Relaxed crystal structures

Tl2HgGeTe4 (I-42m), relaxed in r2SCAN:
{"group": "I-42m", "cell": {"a": 8.553, "c": 7.187}, "sites": [["Tl", "4c", 0, 0.5, 0], ["Hg", "2a", 0, 0, 0], ["Ge", "2b", 0, 0, 0.5], ["Te", "8i", 0.1718, 0.1718, 0.2773]]}

Tl2HgHfTe4 (I-42m), relaxed in r2SCAN:
{"group": "I-42m", "cell": {"a": 8.807, "c": 6.997}, "sites": [["Tl", "4c", 0, 0.5, 0], ["Hg", "2a", 0, 0, 0], ["Hf", "2b", 0, 0, 0.5], ["Te", "8i", 0.1768, 0.1768, 0.2665]]}

Na2CdSnTe4 (I-42m), relaxed in r2SCAN:
{"group": "I-42m", "cell": {"a": 8.358, "c": 7.258}, "sites": [["Na", "4c", 0, 0.5, 0], ["Cd", "2a", 0, 0, 0], ["Sn", "2b", 0, 0, 0.5], ["Te", "8i", 0.1837, 0.1837, 0.2615]]}
